Relaxed structures: amorphous Y43Zr43Hf14 oxide

A learned potential made each cell by melting and quenching, and DFT then relaxed it at 0 K.

A cell of the glass, with its volume free (Hf5O66Y16Zr16), relaxed in r2SCAN+rVV10:
103
Lattice="11.1469 0 0 0 11.1469 0 0 0 11.1469" pbc="T T T"
O 6.774 10.259 0.113
O 1.839 7.62 0.339
O 4.682 7.896 0.392
Zr 0.508 9.174 0.452
Y 4.197 3.547 0.681
Zr 8.443 9.199 0.69
Y 9.622 3.691 0.929
Y 2.407 0.79 0.994
O 2.995 5.421 1.031
O 7.528 7.461 1.079
Zr 5.088 9.794 1.239
Y 7.28 1.287 1.417
O 2.106 2.917 1.37
O 0.226 5.125 1.437
O 10.314 8.093 1.474
O 4.702 0.625 1.632
O 0.893 10.471 1.909
Zr 3.402 7.072 2.006
O 8.857 10.717 1.968
O 3.408 9.173 2.241
O 8.142 3.002 2.352
O 10.717 2.345 2.796
O 4.83 3.282 2.812
O 8.936 5.625 2.822
Hf 10.75 6.457 2.797
O 6.332 9.114 2.868
O 4.964 6.335 3.114
Y 7.057 6.938 3.076
Zr 1.338 3.231 3.215
O 1.775 7.016 3.23
O 2.557 1.105 3.29
Y 10.404 0.18 3.398
O 6.564 0.828 3.576
Zr 4.59 1.428 3.597
O 0.114 4.797 4.025
Y 2.441 9.943 3.998
Y 9.064 3.717 4.187
O 2.652 4.332 4.402
Y 4.827 4.674 4.596
O 10.763 7.308 4.619
Zr 6.479 10.233 4.636
O 4.471 10.676 4.614
O 8.758 9.697 4.881
O 0.545 10.32 4.997
O 9.585 1.465 5.225
O 1.206 2.302 5.216
O 7.866 6.793 5.165
Y 1.55 6.263 5.307
O 6.938 4.087 5.355
O 4.579 2.43 5.497
O 2.785 8.304 5.715
Zr 9.383 7.898 5.886
O 7.187 0.316 6.177
Zr 2.749 2.993 6.315
O 5.388 6.384 6.258
O 9.819 4.002 6.351
O 6.09 9.119 6.367
Hf 9.115 11.022 6.473
Zr 10.884 2.368 6.628
O 3.359 4.87 6.632
Hf 7.271 5.561 6.755
Y 6.402 2.214 6.881
Hf 4.463 8.117 6.922
O 0.027 7.918 7.111
Y 1.253 9.757 7.108
O 10.903 0.264 7.444
O 1.183 3.676 7.548
O 8.982 9.223 7.464
O 8.95 6.505 7.579
O 2.543 1.496 7.809
O 7.752 3.711 7.934
O 3.302 9.872 7.982
O 5.063 3.333 8.259
O 3.295 6.975 8.269
O 8.455 0.462 8.402
O 5.637 0.595 8.408
Y 6.931 9.916 8.434
Zr 4.207 5.162 8.483
O 6.296 5.751 8.536
O 10.479 2.45 8.655
Y 9.854 4.645 8.663
Zr 10.141 8.099 8.937
O 5.363 8.43 8.888
Hf 3.834 0.472 9.018
Zr 1.505 2.686 9.426
O 0.906 9.046 9.423
Zr 9.988 0.767 9.698
O 2.655 4.487 9.722
O 10.929 6.441 9.734
Zr 6.73 3.834 9.757
O 8.187 8.318 9.794
Y 3.202 8.474 9.824
O 3.301 1.952 10.341
O 0.84 0.918 10.384
O 0.169 3.917 10.389
O 8.416 4.704 10.446
Y 6.434 7.043 10.353
O 9.991 9.874 10.539
O 5.26 5.061 10.572
O 3.618 10.431 10.741
Zr 1.308 5.538 10.952
O 9.045 1.752 11.098
O 6.153 2.544 11.121

A cell of the glass, with its volume free (Hf5O66Y16Zr16), relaxed in r2SCAN+rVV10:
103
Lattice="11.1503 0 0 0 11.1503 0 0 0 11.1503" pbc="T T T"
Zr 5.416 8.059 0.027
Zr 6.912 5.031 0.105
O 1.794 7.107 0.218
O 3.286 4.507 0.311
Y 8.647 8.556 0.348
O 9.399 1.784 0.439
Zr 2.099 9.025 0.669
O 5.324 6.14 0.786
O 0.742 10.741 0.828
Zr 7.523 1.144 1.108
O 1.908 2.401 1.196
Y 10.547 5.654 1.222
O 6.521 3.204 1.283
O 8.457 5.076 1.251
O 5.654 0.25 1.375
Hf 11.076 2.33 1.448
O 3.937 8.31 1.621
Y 4.264 2.861 1.687
Y 3.223 6.193 1.735
O 6.739 8.416 1.721
O 8.504 10.618 1.71
O 9.42 7.498 2.35
O 1.25 8.65 2.511
O 10.322 3.631 2.699
O 1.112 5.728 2.687
Y 5.09 9.809 2.801
O 2.945 10.887 2.807
O 10.711 0.988 2.948
Hf 0.903 10.582 2.936
O 3.904 4.534 3.148
O 7.762 1.551 3.236
Y 7.991 3.842 3.164
Hf 7.668 7.692 3.425
O 7.068 5.826 3.53
O 4.801 2.003 3.643
Zr 8.873 11.025 3.729
Y 11.102 7.454 3.943
O 1.924 2.747 4.049
O 10.498 9.713 4.01
O 3.135 6.607 4.158
Zr 2.056 4.787 4.255
O 7.489 9.662 4.263
Zr 3.179 1.12 4.37
O 5.693 7.97 4.472
Y 5.243 5.641 4.657
O 4.997 10.885 4.712
Y 10.887 2.379 4.807
O 1.351 0.225 4.945
O 9.064 7.388 4.989
O 9.061 3.558 5.117
O 6.425 3.706 5.087
O 0.253 5.34 5.174
O 9.758 0.595 5.485
Zr 5.903 1.67 5.5
O 0.89 8.498 5.696
Hf 5.98 9.506 5.898
Y 2.888 7.655 5.966
Zr 11.113 10.275 6.146
O 3.999 1.732 6.182
O 2.522 5.065 6.381
O 6.828 0.057 6.581
O 0.816 2.808 6.706
Zr 7.967 3.963 6.681
O 4.167 9.229 6.694
O 4.774 6.332 6.823
Zr 8.989 7.556 6.906
Zr 0.372 4.746 7.118
O 7.627 5.918 7.126
O 9.591 9.451 7.24
O 6.713 2.52 7.305
O 7.062 8.485 7.436
Y 2.351 1.549 7.731
O 9.712 3.949 7.75
O 10.524 6.577 7.667
O 1.126 10.767 7.81
O 2.364 7.292 8.064
Zr 3.392 5.436 8.219
Hf 6.173 6.791 8.346
Y 3.186 9.384 8.642
Y 8.018 10.684 8.591
O 4.098 0.293 8.704
O 3.3 3.35 8.669
O 9.719 0.913 8.781
O 1.379 5.008 8.991
Y 5.562 2.854 9.124
O 5.316 5.046 9.054
O 4.618 7.648 9.304
Y 0.56 7.163 9.467
O 1.103 1.641 9.695
Y 9.544 2.888 9.654
O 7.557 3.841 9.747
Zr 0.058 10.969 9.777
O 1.284 9.245 9.884
O 9.555 9.818 10.028
O 6.898 1.101 10.128
O 7.134 6.955 10.208
O 6.543 9.634 10.298
Zr 5.063 0.14 10.499
Zr 2.044 3.371 10.478
O 4.276 2.006 10.788
O 10.056 7.016 10.799
O 3.829 9.681 10.784
O 0 3.851 11.081

A cell of the glass, with its volume free (Hf5O66Y16Zr16), relaxed in r2SCAN+rVV10:
103
Lattice="10.9429 0 0 0 10.9429 0 0 0 10.9429" pbc="T T T"
O 1.377 2.64 0.224
O 6.198 7.201 0.167
O 8.944 2.481 0.314
O 9.348 10.654 0.266
O 1.641 0.016 0.614
O 4.863 0.002 0.557
Zr 5.788 5.274 0.861
Zr 1.859 8.74 1.024
Y 2.08 4.887 1.087
Y 6.793 1.424 1.284
Hf 9.399 4.301 1.289
O 7.913 5.517 1.503
O 3.546 1.672 1.778
O 9.631 7.835 1.869
O 3.723 8.743 1.931
O 6.288 3.547 1.961
O 0.027 5.146 2.022
O 4.039 5.165 1.968
O 1.807 6.915 2.015
O 10.589 1.223 2.06
Y 7.494 7.722 2.14
O 6.501 9.714 2.118
Y 9.672 10.031 2.367
Zr 1.599 1.582 2.48
Zr 4.296 10.611 2.55
O 0.674 9.11 2.764
O 2.076 3.517 2.903
O 8.213 0.671 3.004
O 6.037 6.311 2.961
O 8.832 3.417 3.113
O 5.652 1.064 3.217
Y 4.385 3.171 3.225
Zr 10.879 6.944 3.192
Y 3.843 6.962 3.426
O 2.492 0.047 3.469
Zr 7.337 4.853 3.608
O 9.013 6.112 3.898
O 8.278 9.042 3.964
Hf 9.57 1.777 4.095
Hf 6.81 10.516 4.191
O 0.618 2.04 4.319
O 4.902 9.66 4.437
O 5.922 3.642 4.64
O 3.475 4.983 4.621
O 2.318 7.817 4.803
Y 1.316 9.792 4.825
Zr 1.786 3.651 5.026
O 0.658 5.454 5.004
O 10.155 10.79 5.002
O 3.357 2.371 5.09
O 10.695 7.944 5.182
O 5.011 7 5.533
O 7.47 0.927 5.622
O 7.235 5.224 5.66
O 9.469 2.826 5.837
Hf 9.035 8.92 5.879
Zr 4.948 5.031 6.018
Y 9.46 5.494 6.059
O 6.963 9.381 6.133
Y 7.285 2.993 6.336
Zr 1.501 6.86 6.426
Zr 4.872 8.776 6.446
O 1.651 10.861 6.774
O 1.384 2.746 6.89
O 8.604 7.331 6.976
Y 10.745 1.114 7.079
Y 3.405 1.451 7.086
O 5.08 10.841 7.132
O 5.166 3.08 7.154
O 2.78 5.415 7.222
O 3.042 8.217 7.329
O 9.11 10.246 7.503
Zr 7.027 0 7.601
O 0.087 5.53 7.705
O 8.322 4.61 7.82
O 0.463 8.009 7.866
O 5.394 5.493 8.017
O 7.561 1.911 8.312
O 5.529 8.124 8.357
Y 7.249 6.579 8.6
Y 1.286 3.902 8.732
Y 1.835 9.582 8.742
Y 3.677 6.651 8.946
O 10.468 2.444 9.011
O 3.234 2.798 9.045
O 3.346 0.148 9.119
Zr 5.169 3.647 9.119
O 0.035 10.926 9.178
Zr 8.635 3.398 9.327
Zr 10.793 6.704 9.423
O 7.291 10.056 9.445
Zr 9.351 9.568 9.529
O 8.936 7.603 9.707
O 1.632 5.807 9.981
O 6.917 4.453 10.084
O 9.893 4.883 10.273
O 3.177 8.422 10.258
O 4.243 4.993 10.379
O 0.425 8.5 10.433
O 5.388 2.21 10.512
Y 5.355 9.128 10.464
Zr 3.45 1.373 10.635
Hf 10.776 1.239 10.816

A cell of the glass, with its volume free (Hf5O66Y16Zr16), relaxed in r2SCAN+rVV10:
103
Lattice="10.9886 0 0 0 10.9886 0 0 0 10.9886" pbc="T T T"
Hf 4.824 0.63 0.096
Y 1.929 10.17 0.546
O 1.878 5.76 0.558
O 4.145 2.451 0.744
Y 8.546 4.789 0.673
O 10.923 9.063 0.73
O 4.52 5.091 0.934
O 6.581 0.424 1.038
Zr 10.883 2.214 1.107
Y 6.883 9.18 1.167
O 9.422 0.598 1.348
O 5.137 7.814 1.411
Zr 2.81 3.967 1.538
Zr 0.668 7.285 1.453
O 3.917 10.43 1.477
O 6.759 3.811 1.603
O 7.828 6.494 1.922
O 2.367 8.272 1.903
O 1.114 0.55 2.199
O 9.328 3.18 2.181
Y 7.603 1.76 2.479
O 1.024 3.252 2.462
Y 5.839 5.907 2.601
O 10.69 5.836 2.682
O 8.344 8.928 2.777
Zr 4.203 8.911 2.881
Y 10.272 10.293 3.06
O 3.44 2.779 3.222
O 2.875 5.398 3.197
O 0.014 8.156 3.317
Zr 9.106 7.038 3.396
O 5.737 10.291 3.486
Zr 1.75 1.729 3.834
Y 10.434 3.982 4.02
O 5.781 7.766 4.042
O 8.383 0.163 4.053
O 10.676 1.66 4.146
O 6.691 2.319 4.404
O 5.563 4.851 4.498
Y 1.538 6.775 4.451
O 2.93 0.23 4.644
O 8.428 5.413 4.566
O 3.065 8.408 4.567
Hf 3.677 4.205 4.721
Zr 7.262 9.398 4.714
Y 5.084 0.802 5.136
O 1.593 3.406 5.128
O 8.858 8.037 5.18
O 0.04 10.396 5.265
O 9.151 3.178 5.596
Hf 7.168 3.905 5.603
O 10.93 5.679 5.583
Zr 9.272 1.205 5.656
Zr 2.014 9.78 5.78
O 4.212 2.626 5.852
O 3.025 5.77 5.931
Y 4.894 7.426 6.19
O 5.842 9.648 6.167
O 0.656 8.232 6.379
O 8.318 10.366 6.446
Zr 9.117 6.359 6.557
O 6.9 6.532 6.621
O 7.445 1.901 6.998
Y 1.376 4.576 7.018
Zr 10.09 9.6 7.007
O 5.824 4.132 7.115
O 3.221 8.629 7.164
O 10.323 0.858 7.402
O 8.343 4.717 7.449
O 4.693 0.604 7.467
O 1.947 10.716 7.559
O 8.832 8.055 7.73
Zr 4.602 2.729 7.903
O 2.692 3.019 8.049
Y 6.837 0.048 8.087
O 0.116 3.478 8.401
Zr 6.508 5.599 8.443
O 10.574 6.272 8.374
Y 1.419 7.769 8.363
O 5.082 7.078 8.536
Y 8.905 2.849 8.582
Hf 3.745 10.025 8.58
Y 1.264 1.511 8.688
O 2.108 5.778 8.915
O 10.675 9.277 9.008
O 8.471 0.745 9.429
O 4.804 4.608 9.388
O 5.589 1.919 9.602
Zr 9.296 7.522 9.635
O 5.439 10.107 9.718
O 3.029 0.391 9.936
O 7.388 3.914 9.893
O 7.712 6.428 9.945
O 2.743 8.636 9.893
Zr 0.606 4.818 10.057
Y 3.84 6.571 10.321
O 0.372 0.752 10.546
Zr 9.653 10.622 10.519
O 8.331 9.074 10.59
O 10.007 3.484 10.661
Hf 5.633 3.589 10.905
O 1.562 3.213 10.963
O 10.363 6.301 10.986

A cell of the glass, with its volume free (Hf6O66Y16Zr15), relaxed in r2SCAN+rVV10:
103
Lattice="10.9775 0 0 0 10.9775 0 0 0 10.9775" pbc="T T T"
O 4.325 7.849 0.122
Y 8.21 2.722 0.237
Y 4.592 2.79 0.208
O 7.744 6.97 0.16
O 0.957 6.203 0.647
O 8.603 0.457 0.667
Zr 2.653 0.105 0.765
O 2.109 9.071 1.149
O 0.623 0.282 1.184
O 6.257 1.45 1.241
O 9.669 8.98 1.461
O 6.88 9.371 1.452
O 4.399 4.541 1.631
O 9.902 2.802 1.731
O 3.112 1.879 1.758
O 7.488 4.131 1.86
O 5.8 6.704 1.902
O 4.307 10.367 1.938
O 1.306 3.899 2.067
O 9.493 6.171 2.104
Zr 7.8 7.473 2.062
Zr 4.273 8.32 2.052
Hf 8.333 10.483 2.391
Zr 0.521 9.504 2.579
Zr 0.965 6.12 2.683
Zr 5.274 0.899 2.939
Y 0.523 1.686 3.023
Hf 3.099 3.65 2.983
Zr 9.226 4.182 3.008
Zr 5.997 4.851 2.988
O 2.82 7.24 2.956
O 1.97 10.693 3.383
O 10.068 10.891 3.41
O 5.004 2.849 3.493
O 0.244 7.811 3.631
O 6.993 0.258 3.813
O 7.199 6.482 3.859
O 8.283 8.787 3.915
O 2.241 5.184 4.042
O 10.688 5.207 4.041
O 4.924 8.469 4.048
O 2.195 2.556 4.469
O 10.084 2.726 4.454
O 7.808 4.165 4.545
O 4.769 5.054 4.645
O 4.354 0.635 4.857
Zr 3.356 6.712 5.032
Y 9.643 6.887 5.1
Hf 6.613 8.098 5.059
Zr 2.711 10.29 5.349
O 0.664 10.195 5.558
Y 9.518 10.293 5.595
Y 0.896 4.114 5.669
Y 4.038 2.649 5.935
Zr 8.626 2.793 5.948
O 2.447 8.312 5.878
O 6.408 2.633 6.081
Y 6.168 0.293 6.173
Y 6.37 5.155 6.265
O 7.746 6.863 6.308
O 5.091 7.09 6.261
O 8.355 0.924 6.377
O 2.478 5.59 6.511
O 7.286 9.392 6.472
O 10.446 5.549 6.555
O 9.845 8.438 6.739
O 4.467 9.781 6.774
O 2.293 0.301 7.13
O 10.453 2.889 7.18
O 2.181 2.983 7.296
O 4.748 4.199 7.548
O 8.03 4.062 7.559
Y 0.846 9.052 7.573
O 4.833 1.364 7.687
Hf 4.654 8.078 8.03
Zr 8.12 8.158 8.085
O 10.656 10.878 8.062
Hf 0.798 1.548 8.17
Hf 2.872 4.687 8.346
Zr 9.89 4.783 8.322
Y 6.334 2.835 8.371
Zr 3.749 10.892 8.623
O 6.373 7.173 8.654
O 2.869 8.919 8.717
O 9.244 6.658 8.766
O 0.898 5.048 8.974
O 3.735 6.409 9.04
O 5.504 9.696 9.106
O 7.247 1.335 9.602
O 8.246 9.573 9.578
O 1.989 0.402 9.745
O 0.244 8.528 9.783
O 10.836 2.012 9.867
O 2.877 3.57 10.078
O 6.216 3.954 10.265
Y 10.262 10.604 10.318
O 9.591 4.503 10.385
Y 2.24 7.594 10.393
O 4.431 0.603 10.499
Y 5.777 6.183 10.602
Zr 6.658 10.667 10.551
Y 9.906 6.906 10.836
Y 0.713 3.796 10.915

A cell of the glass, with its volume free (Hf5O66Y16Zr16), relaxed in r2SCAN+rVV10:
103
Lattice="11.0516 0 0 0 11.0516 0 0 0 11.0516" pbc="T T T"
Zr 2.73 2.021 0.074
O 3.895 3.888 0.053
Y 0.118 7.811 0.149
O 4.66 1.014 0.248
O 1.331 3.535 0.226
O 6.475 8.679 0.585
Y 10.86 0.026 0.733
Zr 4.917 10.085 0.685
O 8.618 10.47 0.892
Zr 5.662 4.334 1.064
O 4.462 6.222 1.147
Zr 8.407 6.083 1.163
Zr 2.558 5.074 1.41
Y 8.937 2.738 1.535
O 1.016 6.345 1.605
O 0.749 9.327 1.628
O 3.802 8.891 1.95
O 2.8 1.417 2.059
O 6.799 3.027 2.187
Zr 7.652 9.318 2.221
O 6.705 5.801 2.361
O 8.995 7.769 2.353
O 5.983 10.809 2.448
O 9.304 4.705 2.464
O 10.482 1.341 2.61
O 4.242 3.854 2.595
O 1.376 3.853 2.876
Zr 4.824 7.074 3.008
Y 4.962 1.758 3.091
Zr 2.061 8.995 3.078
O 3.053 5.979 3.236
Zr 1.379 1.923 3.407
O 6.35 8.269 3.501
Y 0.154 5.491 3.712
O 1.729 10.743 3.949
O 8.295 10.072 3.964
Y 7.519 4.668 4.096
O 0.76 7.764 4.255
O 8.368 2.635 4.54
O 3.542 8.211 4.461
Y 9.41 0.785 4.598
Zr 3.702 4.434 4.592
O 9.142 6.171 4.626
Y 9.552 8.312 4.624
O 2.85 2.509 4.733
O 5.305 5.82 4.746
Y 5.982 10.055 4.711
O 4.531 0.515 4.898
O 5.495 3 5.01
O 0.322 1.638 5.243
O 1.994 5.321 5.368
O 10.662 4.43 5.716
O 10.421 10.066 5.706
Hf 2.251 7.332 5.793
Zr 1.22 10.914 5.994
O 7.233 0.327 6.232
Hf 4.228 1.778 6.446
Y 7.27 2.588 6.444
O 5.92 8.749 6.417
O 7.538 4.923 6.522
Y 1.263 3.338 6.633
Zr 9.533 5.753 6.676
O 9.065 7.741 6.721
O 2.042 9.198 6.741
O 3.579 3.791 6.75
Y 5.814 6.613 6.77
O 2.44 1.123 7.037
O 0.549 6.893 7.1
O 3.52 6.747 7.271
O 5.559 2.77 7.85
Zr 6.595 10.028 7.796
O 4.902 0.221 7.911
Y 10.59 8.93 7.865
O 0.408 10.925 7.959
O 10.925 2.755 8.297
O 8.595 10.117 8.339
O 8.011 2.417 8.549
O 1.822 4.44 8.534
O 9.339 5.002 8.567
O 5.702 5.395 8.639
Hf 1.805 6.532 8.74
Y 9.769 1.021 8.843
Zr 3.9 4.22 8.775
Y 2.564 10.344 8.828
O 6.766 8.257 8.929
O 3.62 2.18 9.264
Zr 7.543 4.377 9.261
O 1.379 8.413 9.384
Hf 5.65 1.519 9.522
Zr 10.89 3.982 9.873
O 3.378 6.045 9.857
O 6.649 10.843 9.906
O 0.351 5.977 10.012
O 4.128 9.26 10.098
O 10.226 9.71 10.137
Y 5.226 7.194 10.198
Hf 8.178 9.28 10.221
O 6.412 3.122 10.526
O 1.696 0.415 10.558
O 10.065 1.908 10.809
O 8.983 7.471 10.782
O 6.838 5.665 10.884
O 9.02 4.351 10.975
